Relaxed surfaces of Sc2ZrHf2Si3 (Cmcm)

Miller indices refer to the conventional cell with roughly a = 13.7 Å, b = 7.8 Å, c = 5.6 Å. A slab's termination, or an adsorbate's site, needn't be the most stable one. Unless it was free, the lattice is the bulk crystal's, which may come from another functional.

A (001) slab (16 Hf, 16 Sc, 24 Si and 8 Zr atoms), relaxed in r2SCAN:
64
Lattice="7.8845 0 0 0.0658 13.6182 0 0 0 26.1293" pbc="T T F"
Sc 0.066 9.162 7.422
Sc 4.118 11.281 7.424
Si 1.642 10.95 8.702
Si 0.884 6.873 8.815
Si 5.589 9.486 8.802
Si 4.868 13.521 8.844
Si 1.541 2.622 8.923
Si 5.447 4.211 8.874
Zr 6.939 1.638 9.036
Hf 2.966 5.122 9.054
Hf 5.915 6.827 9.123
Zr 3.05 8.503 9.076
Hf 6.976 11.868 9.058
Hf 2.017 13.611 9.128
Sc 3.974 2.242 10.058
Sc 7.878 4.561 10.051
Sc 0.074 9.118 10.268
Sc 3.968 11.311 10.271
Si 6.359 2.66 11.617
Si 2.397 4.133 11.612
Si 3.087 0.005 11.692
Hf 5.896 0.003 11.692
Hf 0.989 1.692 11.701
Zr 4.917 5.151 11.693
Hf 1.981 6.793 11.685
Si 7.059 6.826 11.689
Hf 4.992 8.526 11.738
Si 2.467 9.435 11.722
Si 6.394 10.973 11.701
Zr 1.036 11.942 11.736
Sc 3.959 2.281 13.009
Sc 7.902 4.531 13.008
Sc 0.049 9.087 13.121
Sc 3.992 11.338 13.121
Zr 6.914 1.676 14.393
Si 1.557 2.645 14.428
Si 5.483 4.183 14.407
Hf 2.958 5.092 14.392
Si 0.892 6.792 14.44
Hf 5.97 6.825 14.444
Zr 3.034 8.468 14.436
Hf 6.962 11.926 14.429
Hf 2.054 13.615 14.437
Si 4.863 13.613 14.437
Si 5.553 9.485 14.517
Si 1.591 10.958 14.512
Sc 3.982 2.308 15.859
Sc 7.877 4.5 15.861
Sc 0.073 9.057 16.079
Sc 3.977 11.376 16.072
Hf 5.934 0.007 17.002
Hf 2.035 6.792 17.006
Hf 0.974 1.75 17.072
Zr 4.9 5.115 17.053
Hf 4.984 8.496 17.075
Zr 1.011 11.98 17.094
Si 6.409 10.996 17.206
Si 3.082 0.097 17.285
Si 2.362 4.132 17.327
Si 7.067 6.745 17.314
Si 2.504 9.407 17.255
Si 6.309 2.668 17.428
Sc 3.833 2.337 18.706
Sc 7.884 4.456 18.707

A (001) slab (8 Hf, 8 Sc, 12 Si and 4 Zr atoms), relaxed in r2SCAN with the first 16 atoms held:
32
Lattice="7.8515 0 0 3.9258 6.8377 0 0 0 24.7381" pbc="T T F"
Si 3.037 0 10.282
Zr 5.919 0 10.282
Hf 8.83 1.72 10.282
Si 6.327 2.674 10.282
Si 2.402 4.164 10.282
Hf 4.905 5.117 10.282
Sc 3.926 2.273 11.673
Sc 7.852 4.565 11.673
Zr 1.933 0 13.065
Si 4.815 0 13.065
Hf 6.873 1.72 13.065
Si 9.376 2.674 13.065
Si 5.45 4.164 13.065
Hf 2.947 5.117 13.065
Sc 3.926 2.273 14.456
Sc 7.852 4.565 14.456
Si 4.868 0 7.49
Si 9.345 2.637 7.526
Si 5.419 4.201 7.526
Zr 1.96 0 7.643
Hf 6.854 1.749 7.686
Hf 2.929 5.089 7.686
Sc 3.921 2.259 8.72
Sc 7.847 4.579 8.72
Zr 5.946 0 15.68
Hf 0.985 1.709 15.678
Hf 4.911 5.128 15.678
Si 3.11 0 16.004
Si 6.303 2.721 15.963
Si 2.377 4.117 15.963
Sc 3.925 2.302 17.32
Sc 7.851 4.536 17.32

A (011) slab (20 Hf, 20 Sc, 30 Si and 10 Zr atoms), relaxed in r2SCAN:
80
Lattice="9.6235 0 0 0 13.6754 0 0 0 25.3221" pbc="T T F"
Si 0.052 0 7.616
Hf 4.996 1.658 7.853
Sc 1.489 2.268 7.875
Sc 1.489 11.408 7.875
Hf 4.996 12.017 7.853
Si 9.102 4.154 7.963
Sc 6.336 4.536 7.969
Sc 6.336 9.14 7.969
Si 9.102 9.522 7.963
Si 3.667 4.087 8.342
Zr 8.953 6.838 8.311
Si 3.667 9.588 8.342
Zr 3.846 6.838 8.454
Si 3.053 0 8.65
Hf 8.012 1.714 8.738
Hf 8.012 11.961 8.738
Si 6.449 6.838 9.59
Hf 1.591 5.093 9.808
Hf 1.591 8.582 9.808
Si 5.977 2.697 10.17
Si 5.977 10.978 10.17
Sc 3.156 2.239 10.345
Sc 3.156 11.436 10.345
Zr 0.745 0 10.391
Zr 5.657 0 10.436
Sc 7.956 4.625 10.422
Sc 7.956 9.051 10.422
Si 0.404 2.692 10.582
Si 0.404 10.984 10.582
Hf 4.818 5.117 10.955
Hf 4.818 8.558 10.955
Si 9.573 6.838 11.066
Si 3.261 0 12.011
Hf 8.032 1.716 12.104
Hf 8.032 11.96 12.104
Si 2.764 4.153 12.376
Si 2.764 9.522 12.376
Zr 2.463 6.838 12.597
Sc 4.812 2.287 12.661
Sc 0 4.528 12.661
Zr 7.16 6.838 12.725
Sc 0 9.148 12.661
Sc 4.812 11.388 12.661
Si 6.859 4.153 12.947
Si 6.859 9.522 12.947
Hf 1.592 1.716 13.218
Hf 1.592 11.96 13.218
Si 6.362 0 13.311
Si 0.051 6.838 14.256
Hf 4.805 5.117 14.368
Hf 4.805 8.558 14.368
Si 9.22 2.692 14.74
Si 9.22 10.984 14.74
Zr 3.967 0 14.887
Zr 8.878 0 14.932
Sc 1.668 4.625 14.9
Sc 1.668 9.051 14.9
Sc 6.467 2.239 14.977
Sc 6.467 11.436 14.977
Si 3.647 2.697 15.152
Si 3.647 10.978 15.152
Hf 8.033 5.093 15.514
Hf 8.033 8.582 15.514
Si 3.175 6.838 15.732
Hf 1.612 1.714 16.584
Hf 1.612 11.961 16.584
Si 6.57 0 16.672
Zr 5.778 6.838 16.868
Si 5.956 4.087 16.98
Zr 0.671 6.838 17.011
Si 5.956 9.588 16.98
Sc 8.134 2.268 17.447
Si 0.521 4.154 17.36
Sc 3.287 4.536 17.353
Sc 3.287 9.14 17.353
Si 0.521 9.522 17.36
Sc 8.134 11.408 17.447
Hf 4.627 1.658 17.469
Hf 4.627 12.017 17.469
Si 9.571 0 17.706

A (312) slab (20 Hf, 20 Sc, 30 Si and 10 Zr atoms), relaxed in r2SCAN:
80
Lattice="9.6504 0 0 0.0538 13.6182 0 0 0 25.3689" pbc="T T F"
Si 8.156 0.033 7.653
Zr 3.435 1.615 7.808
Sc 9.561 2.304 7.905
Si 7.557 9.453 7.94
Sc 9.584 11.343 7.91
Hf 3.449 11.975 7.869
Si 7.536 4.176 7.963
Sc 4.777 4.543 7.997
Sc 4.797 9.088 7.972
Si 2.101 4.114 8.348
Hf 7.401 6.813 8.378
Si 2.142 9.534 8.362
Hf 2.33 6.818 8.506
Si 1.444 0.003 8.674
Zr 6.473 11.949 8.74
Hf 6.477 1.728 8.776
Si 4.92 6.829 9.606
Hf 9.658 5.087 9.821
Zr 0.034 8.536 9.825
Si 4.399 2.674 10.161
Si 4.425 10.952 10.189
Sc 1.598 2.247 10.35
Hf 4.053 0.005 10.45
Hf 8.835 0.02 10.392
Sc 6.397 4.596 10.448
Sc 6.421 9.047 10.433
Sc 1.611 11.392 10.366
Si 8.501 2.678 10.62
Si 8.501 10.981 10.611
Zr 3.254 5.14 11.004
Hf 3.285 8.522 10.985
Si 8.012 6.808 11.099
Si 1.707 0.018 12.031
Zr 6.466 1.681 12.125
Hf 6.482 11.925 12.128
Si 1.164 4.153 12.402
Si 1.204 9.462 12.392
Hf 0.844 6.81 12.64
Sc 3.235 2.304 12.678
Sc 8.061 4.507 12.69
Hf 5.652 6.821 12.729
Sc 8.085 9.123 12.679
Sc 3.261 11.327 12.691
Si 5.292 4.168 12.976
Si 5.332 9.478 12.967
Hf 0.014 1.706 13.241
Zr 9.68 11.95 13.243
Si 4.789 13.613 13.338
Si 8.134 6.823 14.27
Hf 3.211 5.109 14.384
Zr 3.241 8.49 14.365
Si 7.645 10.953 14.749
Si 7.645 2.65 14.757
Hf 2.388 0.008 14.919
Sc 0.074 4.584 14.935
Sc 0.099 9.035 14.92
Sc 4.884 2.239 15.003
Sc 4.898 11.384 15.019
Hf 7.311 13.611 14.977
Si 2.071 2.679 15.18
Si 2.097 10.957 15.208
Zr 6.462 5.094 15.544
Hf 6.488 8.544 15.548
Si 1.576 6.802 15.763
Zr 0.023 1.682 16.629
Hf 9.669 11.903 16.592
Si 4.998 0.01 16.695
Hf 4.165 6.813 16.863
Si 4.354 4.097 17.006
Hf 8.745 6.818 16.991
Si 4.395 9.517 17.021
Si 8.589 4.178 17.429
Sc 1.698 4.543 17.397
Sc 1.718 9.087 17.372
Si 8.61 9.454 17.406
Hf 3.047 1.656 17.5
Sc 6.562 2.288 17.459
Sc 6.585 11.327 17.464
Zr 3.061 12.016 17.561
Si 7.99 13.598 17.716

A (201) slab (24 Hf, 24 Sc, 36 Si and 12 Zr atoms), relaxed in r2SCAN:
96
Lattice="9.6504 0 0 3.2625 14.345 0 0 0 27.962" pbc="T T F"
Hf 8.598 2.907 7.809
Hf 4.143 2.803 7.936
Sc 1.662 5.122 8.134
Sc 8.136 12.248 8.099
Si 8.506 5.468 8.245
Si 5.211 12.628 8.466
Si 4.336 5.377 8.578
Sc 9.648 0.07 8.669
Zr 6.353 0.738 8.709
Si 10.767 12.564 8.664
Sc 6.501 7.299 8.761
Zr 3.005 7.886 8.848
Si 1.484 2.408 8.905
Si 8.025 9.502 9.08
Hf 3.241 0.361 9.653
Hf 6.413 3.965 9.691
Hf 9.636 7.509 9.747
Hf 3.193 11.129 9.744
Si 8.112 1.945 10.326
Si 4.879 9.101 10.329
Sc 6.539 11.364 10.344
Sc 9.694 4.274 10.419
Zr 9.737 10.725 10.695
Si 8.572 13.328 10.683
Zr 3.207 3.56 10.764
Si 2.054 6.15 10.766
Si 4.507 13.201 10.966
Sc 4.855 6.468 11.082
Sc 11.392 13.632 11.117
Si 7.608 6.021 11.153
Hf 0.797 1.409 11.782
Hf 5.609 1.428 11.832
Hf 2.402 8.595 11.847
Hf 7.239 8.592 11.773
Si 5.283 4.031 12.442
Sc 4.838 10.837 12.537
Si 11.724 11.191 12.467
Sc 8.04 3.615 12.551
Si 1.171 3.827 12.911
Zr 9.636 6.474 12.919
Si 7.618 11.016 12.919
Zr 6.437 13.671 12.865
Sc 9.652 12.929 13.232
Si 7.951 0.921 13.349
Sc 3.223 5.734 13.262
Si 4.76 8.103 13.342
Hf 3.228 2.493 13.99
Hf 6.437 6.108 13.972
Hf 9.679 9.659 13.961
Hf 3.249 13.288 14.001
Si 4.905 0.498 14.62
Si 11.364 7.68 14.613
Sc 6.442 2.868 14.7
Sc 3.276 10.017 14.73
Zr 9.68 2.127 15.043
Si 5.31 11.93 15.043
Si 8.494 4.775 15.051
Zr 6.491 9.275 15.097
Sc 1.625 4.987 15.411
Sc 8.089 12.109 15.425
Si 4.382 4.57 15.52
Si 10.854 11.756 15.495
Hf 7.264 0.006 16.115
Hf 4.056 7.174 16.13
Hf 2.426 0.009 16.189
Hf 8.868 7.192 16.18
Si 2.057 2.58 16.809
Sc 11.187 9.314 16.845
Sc 4.81 2.133 16.88
Si 8.421 9.746 16.996
Si 7.611 2.451 17.196
Zr 6.458 5.041 17.198
Si 4.355 9.618 17.279
Zr 3.191 12.221 17.267
Sc 9.622 4.328 17.543
Si 1.553 6.656 17.636
Sc 6.388 11.583 17.618
Si 8.048 13.846 17.633
Hf 9.68 1.092 18.215
Hf 9.734 11.818 18.218
Hf 3.253 4.637 18.271
Hf 6.424 8.24 18.309
Si 4.903 13.444 18.882
Zr 6.66 0.715 19.114
Si 8.182 6.193 19.057
Sc 3.164 1.302 19.201
Zr 3.312 7.863 19.253
Sc 9.668 8.531 19.293
Si 11.811 10.383 19.298
Si 5.329 3.225 19.384
Si 7.717 10.319 19.496
Si 1.159 3.134 19.717
Sc 8.003 3.479 19.828
Sc 4.791 10.698 19.863
Hf 5.522 5.798 20.026
Hf 10.718 5.695 20.153
